Relaxed structures from a DFT study of Ge on Si's site at the 30° Shockley partial in Si (Fd-3m)

They can include metastable forms and reference structures, such as a clean host or a free molecule. Learned potentials proposed many of the starting structures, and made any amorphous part.

The defect in the dipole's cell (GeSi575, charge -2), relaxed in r2SCAN:
576
Lattice="20.5541 -18.8822 0.9265 19.5229 18.8822 -0.7957 0 0 15.3992" pbc="T T T"
Si 11.988 9.027 -0.322
Si 27.563 9.824 -0.267
Si 16.493 5.888 -0.159
Si 25.375 6.673 -0.185
Si 25.357 9.021 -0.19
Si 14.226 9.811 -0.209
Si 14.252 12.179 -0.187
Si 21.011 2.741 -0.056
Si 16.546 3.532 -0.091
Si 23.218 3.532 -0.082
Si 23.164 5.885 -0.136
Si 18.718 6.668 -0.133
Si 18.699 9.025 -0.147
Si 20.923 9.807 -0.142
Si 20.934 12.164 -0.11
Si 23.155 12.948 -0.134
Si 16.495 12.954 -0.121
Si 23.192 15.304 -0.065
Si 16.555 15.314 -0.046
Si 18.798 16.106 -0.019
Si 12.384 -0.415 0.148
Si 18.914 -0.4 0.081
Si 14.555 0.387 0.074
Si 21.118 0.387 0.058
Si 19.054 -2.752 0.186
Si 12.429 -2.782 0.274
Si 25.757 -2.742 0.253
Si 28.081 -6.668 0.403
Si 10.289 -6.035 0.439
Si 10.289 -3.726 0.442
Ge 30.323 -3.441 0.432
Si 30.32 -5.871 0.503
Si 8.048 -6.727 0.556
Si 5.878 -2.776 0.674
Si 32.628 -2.703 0.827
Si 5.954 -0.395 0.852
Si 3.789 0.407 0.943
Si 39.548 -0.408 1.067
Si 37.357 0.398 1.117
Si 4.067 2.762 1.166
Si 6.336 3.527 1.248
Si 32.823 -0.365 1.279
Si 6.38 5.892 1.324
Si 33.11 3.609 1.429
Si 33.132 5.948 1.478
Si 8.629 6.647 1.519
Si 30.901 2.874 1.645
Si 28.695 6.717 1.603
Si 28.686 9.055 1.629
Si 10.875 9.836 1.58
Si 9.19 -0.625 1.723
Si 10.951 2.691 1.679
Si 13.132 5.877 1.676
Si 26.497 5.899 1.728
Si 15.35 9.031 1.729
Si 24.248 9.8 1.745
Si 24.34 2.747 1.841
Si 13.174 3.515 1.76
Si 26.538 3.547 1.778
Si 19.835 5.882 1.8
Si 15.362 6.669 1.751
Si 22.052 6.666 1.79
Si 22.031 9.018 1.78
Si 17.582 9.81 1.775
Si 24.251 12.148 1.773
Si 17.601 12.17 1.806
Si 19.831 12.954 1.824
Si 28.818 -0.369 1.938
Si 24.472 0.394 1.933
Si 17.674 2.743 1.856
Si 19.89 3.527 1.859
Si 19.885 15.311 1.899
Si 22.111 16.106 1.884
Si 15.6 -0.403 2.046
Si 22.268 -0.4 1.974
Si 11.251 0.366 2.045
Si 17.804 0.391 2.005
Si 17.963 -16.115 2.094
Si 20.19 -15.32 2.08
Si 20.182 -3.537 2.119
Si 15.732 -2.756 2.137
Si 22.398 -2.752 2.122
Si 20.242 -12.963 2.154
Si 15.822 -12.158 2.206
Si 22.473 -12.18 2.172
Si 15.825 -9.809 2.234
Si 22.49 -9.82 2.203
Si 18.042 -9.028 2.199
Si 18.021 -6.675 2.188
Si 24.711 -6.679 2.228
Si 13.575 -5.908 2.25
Si 20.238 -5.891 2.178
Si 13.534 -3.555 2.201
Si 26.893 -3.526 2.222
Si 11.387 -9.065 2.349
Si 24.723 -9.042 2.25
Si 26.941 -5.888 2.303
Si 9.173 -2.885 2.333
Si 29.106 -2.689 2.324
Si 30.884 0.614 2.256
Si 29.199 -9.854 2.402
Si 11.378 -6.726 2.375
Si 31.446 -6.666 2.465
Si 6.941 -5.957 2.501
Si 6.963 -3.619 2.549
Si 33.694 -5.904 2.656
Si 33.746 -3.539 2.737
Si 7.258 0.362 2.702
Si 36.012 -2.772 2.816
Si 2.716 -0.407 2.861
Si 0.525 0.398 2.912
Si 36.286 -0.416 3.037
Si 34.123 0.391 3.129
Si 7.481 2.703 3.156
Si 34.197 2.77 3.306
Si 32.025 6.718 3.422
Si 9.752 3.432 3.538
Si 29.784 3.717 3.536
Si 9.753 5.822 3.476
Si 29.784 6.026 3.539
Si 11.988 9.026 3.531
Si 11.988 6.647 3.577
Si 14.225 9.815 3.643
Si 27.579 9.809 3.582
Si 14.315 2.733 3.725
Si 27.642 2.777 3.706
Si 16.487 5.884 3.692
Si 23.174 5.884 3.712
Si 18.713 6.666 3.718
Si 25.385 6.676 3.662
Si 18.699 9.024 3.702
Si 25.363 9.025 3.659
Si 20.923 9.808 3.708
Si 14.246 12.184 3.669
Si 20.94 12.165 3.738
Si 16.489 12.955 3.735
Si 23.163 12.95 3.713
Si 27.686 0.412 3.833
Si 21.019 2.742 3.792
Si 16.539 3.526 3.762
Si 23.226 3.531 3.765
Si 16.546 15.315 3.815
Si 23.214 15.308 3.781
Si 18.786 16.107 3.838
Si 18.955 -0.397 3.92
Si 25.517 -0.397 3.904
Si 21.158 0.39 3.897
Si 21.276 -16.116 3.998
Si 16.882 -15.312 4.043
Si 23.52 -15.323 4.025
Si 19.061 -2.751 4.034
Si 14.445 0.384 3.954
Si 16.919 -12.957 4.113
Si 23.579 -12.964 4.101
Si 19.139 -12.173 4.089
Si 19.15 -9.816 4.12
Si 21.374 -9.035 4.125
Si 21.355 -6.678 4.111
Si 16.909 -5.894 4.114
Si 23.58 -5.898 4.138
Si 16.854 -3.542 4.061
Si 23.523 -3.542 4.071
Si 12.422 -2.777 4.131
Si 25.74 -2.743 4.109
Si 12.233 -0.432 4.053
Si 25.822 -12.19 4.166
Si 12.509 -9.833 4.245
Si 25.847 -9.822 4.188
Si 14.716 -9.03 4.168
Si 14.698 -6.682 4.163
Si 28.086 -9.039 4.3
Si 28.09 -6.66 4.252
Si 10.246 -5.915 4.296
Si 30.327 -5.839 4.348
Si 10.23 -3.554 4.306
Si 30.336 -3.45 4.288
Si 8.046 -6.726 4.408
Si 5.918 -2.794 4.516
Si 6.133 -0.432 4.641
Si 32.622 -2.73 4.653
Si 3.926 0.39 4.747
Si 30.926 0.611 4.712
Si 32.979 -0.4 5.022
Si 39.491 -0.407 4.957
Si 37.298 0.397 5.021
Si 4.086 2.754 5.006
Si 6.35 3.517 5.082
Si 6.389 5.886 5.165
Si 33.128 3.615 5.251
Si 33.138 5.952 5.323
Si 30.927 2.864 5.366
Si 8.634 6.647 5.363
Si 10.873 9.843 5.428
Si 10.923 2.677 5.545
Si 13.123 5.866 5.53
Si 28.691 6.722 5.502
Si 28.686 9.059 5.503
Si 13.158 3.5 5.615
Si 26.531 3.552 5.63
Si 19.836 5.882 5.648
Si 26.492 5.904 5.587
Si 15.356 6.661 5.601
Si 22.053 6.665 5.636
Si 15.348 9.025 5.577
Si 22.03 9.017 5.628
Si 17.582 9.806 5.625
Si 24.247 9.798 5.594
Si 24.247 12.146 5.627
Si 28.974 -0.356 5.683
Si 17.678 2.744 5.702
Si 24.334 2.748 5.699
Si 19.893 3.528 5.706
Si 17.605 12.165 5.653
Si 19.835 12.952 5.671
Si 19.893 15.31 5.742
Si 22.122 16.106 5.725
Si 17.827 0.392 5.826
Si 24.439 0.395 5.826
Si 20.183 -15.319 5.937
Si 15.633 -0.404 5.851
Si 22.244 -0.401 5.852
Si 17.954 -16.116 5.954
Si 20.238 -12.962 6.008
Si 22.469 -12.175 6.026
Si 18.019 -6.675 6.042
Si 20.236 -5.892 6.03
Si 13.54 -3.559 6.049
Si 20.177 -3.538 5.972
Si 15.737 -2.757 5.979
Si 22.392 -2.753 5.977
Si 11.098 0.347 5.995
Si 15.826 -12.155 6.051
Si 15.826 -9.807 6.084
Si 22.491 -9.816 6.054
Si 18.042 -9.027 6.05
Si 24.725 -9.035 6.102
Si 24.717 -6.672 6.077
Si 13.58 -5.911 6.092
Si 26.951 -5.878 6.149
Si 26.914 -3.51 6.063
Si 29.149 -2.686 6.135
Si 11.387 -9.068 6.174
Si 11.382 -6.731 6.176
Si 29.2 -9.853 6.25
Si 31.439 -6.657 6.314
Si 9.146 -2.873 6.311
Si 6.935 -5.961 6.355
Si 6.946 -3.624 6.428
Si 33.684 -5.895 6.514
Si 33.723 -3.526 6.597
Si 35.988 -2.764 6.673
Si 2.778 -0.406 6.659
Si 0.585 0.398 6.722
Si 7.095 0.391 6.656
Si 36.148 -0.399 6.931
Si 9.147 -0.621 6.967
Si 33.94 0.423 7.038
Si 7.452 2.722 7.026
Si 34.155 2.785 7.162
Si 9.746 5.829 7.329
Si 32.027 6.717 7.27
Si 9.737 3.442 7.394
Si 29.843 3.545 7.371
Si 29.827 5.906 7.381
Si 11.984 6.649 7.426
Si 11.987 9.028 7.378
Si 27.563 9.824 7.433
Si 27.65 2.769 7.546
Si 16.493 5.888 7.541
Si 25.374 6.674 7.515
Si 25.357 9.022 7.51
Si 14.226 9.812 7.49
Si 14.251 12.18 7.513
Si 27.839 0.423 7.624
Si 14.328 2.732 7.571
Si 21.01 2.741 7.644
Si 16.546 3.532 7.609
Si 23.217 3.533 7.617
Si 23.164 5.885 7.564
Si 18.718 6.668 7.567
Si 18.7 9.024 7.553
Si 20.924 9.807 7.558
Si 20.935 12.163 7.589
Si 23.155 12.948 7.565
Si 16.494 12.954 7.578
Si 23.194 15.304 7.635
Si 25.627 -0.394 7.723
Si 16.554 15.314 7.654
Si 18.797 16.107 7.68
Si 21.29 -16.116 7.841
Si 12.384 -0.415 7.848
Si 18.914 -0.4 7.781
Si 14.555 0.387 7.774
Si 21.117 0.388 7.757
Si 16.86 -15.317 7.898
Si 23.532 -15.325 7.865
Si 23.585 -12.966 7.944
Si 19.133 -12.175 7.941
Si 16.845 -3.54 7.913
Si 23.532 -3.536 7.916
Si 19.052 -2.752 7.886
Si 16.91 -12.96 7.965
Si 25.828 -12.196 8.01
Si 19.15 -9.818 7.97
Si 25.849 -9.826 8.036
Si 14.709 -9.034 8.019
Si 21.374 -9.034 7.976
Si 14.687 -6.685 8.015
Si 21.359 -6.676 7.96
Si 16.899 -5.894 7.966
Si 23.585 -5.893 7.987
Si 12.429 -2.782 7.974
Si 25.757 -2.743 7.952
Si 12.494 -9.818 8.096
Si 28.086 -9.04 8.149
Si 28.086 -6.66 8.102
Si 10.289 -6.035 8.138
Si 10.289 -3.727 8.141
Si 30.321 -3.443 8.138
Si 30.32 -5.834 8.202
Si 8.048 -6.726 8.256
Si 5.878 -2.776 8.373
Si 32.592 -2.713 8.523
Si 5.954 -0.395 8.552
Si 3.79 0.408 8.643
Si 39.548 -0.407 8.766
Si 37.357 0.398 8.817
Si 4.067 2.762 8.866
Si 6.336 3.528 8.948
Si 32.815 -0.372 8.976
Si 6.381 5.893 9.023
Si 33.11 3.61 9.129
Si 33.132 5.948 9.177
Si 8.629 6.648 9.218
Si 30.9 2.877 9.344
Si 28.695 6.717 9.303
Si 28.686 9.056 9.329
Si 10.874 9.841 9.277
Si 9.191 -0.625 9.422
Si 10.951 2.691 9.379
Si 13.132 5.876 9.375
Si 26.497 5.9 9.427
Si 15.35 9.032 9.428
Si 24.248 9.8 9.445
Si 24.34 2.747 9.54
Si 13.174 3.515 9.459
Si 26.537 3.548 9.476
Si 19.835 5.882 9.5
Si 15.362 6.669 9.45
Si 22.052 6.666 9.49
Si 22.031 9.018 9.48
Si 17.583 9.81 9.475
Si 24.251 12.149 9.473
Si 17.601 12.17 9.505
Si 19.831 12.953 9.524
Si 28.822 -0.375 9.631
Si 24.471 0.394 9.631
Si 17.673 2.743 9.556
Si 19.89 3.527 9.559
Si 19.886 15.311 9.597
Si 22.112 16.106 9.583
Si 15.6 -0.403 9.746
Si 22.267 -0.4 9.673
Si 11.251 0.366 9.745
Si 17.804 0.391 9.704
Si 17.963 -16.115 9.794
Si 20.19 -15.32 9.78
Si 20.18 -3.537 9.818
Si 15.732 -2.756 9.837
Si 22.396 -2.752 9.821
Si 20.242 -12.963 9.854
Si 15.822 -12.158 9.905
Si 22.473 -12.18 9.872
Si 15.825 -9.809 9.933
Si 22.491 -9.821 9.903
Si 18.042 -9.028 9.898
Si 24.723 -9.042 9.95
Si 18.021 -6.675 9.888
Si 24.711 -6.679 9.927
Si 13.575 -5.908 9.949
Si 20.238 -5.891 9.877
Si 13.534 -3.555 9.9
Si 26.898 -3.526 9.916
Si 11.386 -9.064 10.049
Si 26.941 -5.888 10.001
Si 9.173 -2.885 10.033
Si 29.121 -2.701 9.993
Si 30.883 0.617 9.954
Si 29.2 -9.852 10.101
Si 11.378 -6.726 10.075
Si 31.444 -6.659 10.16
Si 6.941 -5.958 10.2
Si 6.964 -3.619 10.249
Si 33.692 -5.902 10.355
Si 33.737 -3.537 10.432
Si 7.259 0.362 10.402
Si 36.007 -2.772 10.512
Si 2.716 -0.407 10.56
Si 0.525 0.398 10.611
Si 36.284 -0.417 10.735
Si 34.119 0.386 10.826
Si 7.481 2.703 10.855
Si 34.196 2.767 11.004
Si 32.025 6.718 11.121
Si 9.752 3.432 11.237
Si 29.784 3.718 11.236
Si 9.753 5.822 11.175
Si 29.784 6.027 11.239
Si 11.989 9.025 11.226
Si 11.988 6.646 11.274
Si 14.225 9.816 11.342
Si 27.579 9.809 11.282
Si 14.315 2.733 11.425
Si 27.642 2.776 11.401
Si 16.487 5.884 11.391
Si 23.174 5.884 11.412
Si 18.713 6.667 11.418
Si 25.385 6.676 11.362
Si 18.698 9.024 11.402
Si 25.363 9.025 11.359
Si 20.923 9.808 11.407
Si 14.245 12.186 11.368
Si 20.94 12.165 11.437
Si 16.489 12.956 11.433
Si 23.163 12.95 11.413
Si 27.685 0.411 11.524
Si 21.019 2.742 11.492
Si 16.539 3.526 11.461
Si 23.226 3.531 11.465
Si 16.547 15.315 11.51
Si 23.214 15.308 11.48
Si 18.786 16.107 11.535
Si 18.954 -0.397 11.62
Si 25.516 -0.397 11.602
Si 21.158 0.39 11.596
Si 21.277 -16.116 11.697
Si 16.881 -15.314 11.743
Si 23.52 -15.323 11.724
Si 19.061 -2.751 11.734
Si 14.445 0.384 11.654
Si 16.918 -12.958 11.812
Si 23.579 -12.964 11.8
Si 19.139 -12.173 11.788
Si 19.149 -9.817 11.82
Si 21.373 -9.035 11.825
Si 21.355 -6.679 11.811
Si 16.909 -5.894 11.814
Si 23.58 -5.899 11.837
Si 16.854 -3.542 11.76
Si 23.522 -3.542 11.766
Si 12.422 -2.777 11.831
Si 25.739 -2.743 11.802
Si 12.233 -0.432 11.753
Si 25.822 -12.19 11.866
Si 12.509 -9.833 11.945
Si 25.846 -9.822 11.888
Si 14.716 -9.03 11.868
Si 14.698 -6.681 11.862
Si 28.086 -9.039 12
Si 28.089 -6.661 11.951
Si 10.246 -5.915 11.996
Si 30.326 -5.84 12.048
Si 10.23 -3.554 12.006
Si 30.337 -3.452 11.974
Si 8.046 -6.726 12.108
Si 5.918 -2.794 12.216
Si 6.133 -0.432 12.34
Si 32.621 -2.731 12.354
Si 3.925 0.39 12.447
Si 30.925 0.613 12.409
Si 32.977 -0.4 12.722
Si 39.49 -0.407 12.655
Si 37.297 0.397 12.719
Si 4.086 2.754 12.705
Si 6.35 3.517 12.781
Si 33.128 3.615 12.949
Si 6.389 5.885 12.864
Si 33.138 5.953 13.022
Si 30.927 2.865 13.066
Si 8.634 6.646 13.063
Si 10.875 9.837 13.124
Si 10.923 2.677 13.245
Si 13.123 5.867 13.228
Si 28.691 6.722 13.202
Si 28.686 9.058 13.203
Si 13.158 3.5 13.315
Si 26.532 3.55 13.329
Si 19.837 5.882 13.347
Si 26.493 5.902 13.286
Si 15.356 6.662 13.301
Si 22.053 6.665 13.336
Si 15.348 9.025 13.276
Si 22.03 9.017 13.328
Si 17.582 9.806 13.324
Si 24.247 9.798 13.294
Si 24.247 12.146 13.326
Si 28.969 -0.347 13.376
Si 17.678 2.744 13.402
Si 24.335 2.748 13.399
Si 19.893 3.528 13.406
Si 17.605 12.166 13.352
Si 19.835 12.952 13.37
Si 19.892 15.31 13.441
Si 22.121 16.106 13.424
Si 17.827 0.392 13.526
Si 24.439 0.395 13.526
Si 20.182 -15.319 13.636
Si 15.633 -0.404 13.551
Si 22.245 -0.402 13.551
Si 17.953 -16.116 13.653
Si 20.238 -12.962 13.707
Si 22.468 -12.176 13.725
Si 18.043 -9.027 13.75
Si 18.019 -6.675 13.741
Si 20.236 -5.892 13.73
Si 13.54 -3.559 13.749
Si 20.179 -3.538 13.671
Si 15.738 -2.757 13.678
Si 22.394 -2.754 13.675
Si 11.098 0.347 13.694
Si 15.826 -12.155 13.751
Si 15.826 -9.807 13.783
Si 22.491 -9.816 13.753
Si 24.724 -9.036 13.801
Si 24.717 -6.672 13.777
Si 13.58 -5.911 13.792
Si 26.95 -5.879 13.848
Si 26.905 -3.511 13.757
Si 29.129 -2.675 13.797
Si 29.2 -9.854 13.949
Si 11.387 -9.068 13.874
Si 11.382 -6.731 13.876
Si 31.443 -6.665 14.01
Si 9.146 -2.873 14.011
Si 6.935 -5.961 14.055
Si 6.945 -3.624 14.128
Si 33.685 -5.896 14.214
Si 33.733 -3.526 14.294
Si 35.995 -2.764 14.369
Si 2.777 -0.406 14.358
Si 0.584 0.397 14.421
Si 7.095 0.391 14.355
Si 36.149 -0.399 14.63
Si 9.147 -0.62 14.666
Si 33.941 0.425 14.736
Si 7.452 2.721 14.726
Si 34.156 2.787 14.86
Si 9.746 5.829 15.029
Si 32.027 6.717 14.97
Si 9.737 3.441 15.094
Si 29.843 3.544 15.072
Si 29.827 5.906 15.081
Si 11.984 6.648 15.126
Si 27.651 2.768 15.246
Si 27.838 0.423 15.324
Si 14.328 2.733 15.271
Si 25.627 -0.394 15.423
Si 21.29 -16.117 15.54
Si 16.86 -15.316 15.597
Si 23.531 -15.327 15.565
Si 23.584 -12.968 15.644
Si 19.133 -12.175 15.64
Si 16.846 -3.54 15.612
Si 23.533 -3.535 15.616
Si 16.91 -12.959 15.664
Si 25.827 -12.199 15.71
Si 19.15 -9.817 15.67
Si 25.846 -9.83 15.735
Si 14.709 -9.034 15.719
Si 21.374 -9.033 15.676
Si 14.688 -6.685 15.715
Si 21.36 -6.676 15.66
Si 16.899 -5.894 15.665
Si 23.586 -5.893 15.686
Si 12.494 -9.818 15.795
Si 28.082 -9.046 15.849
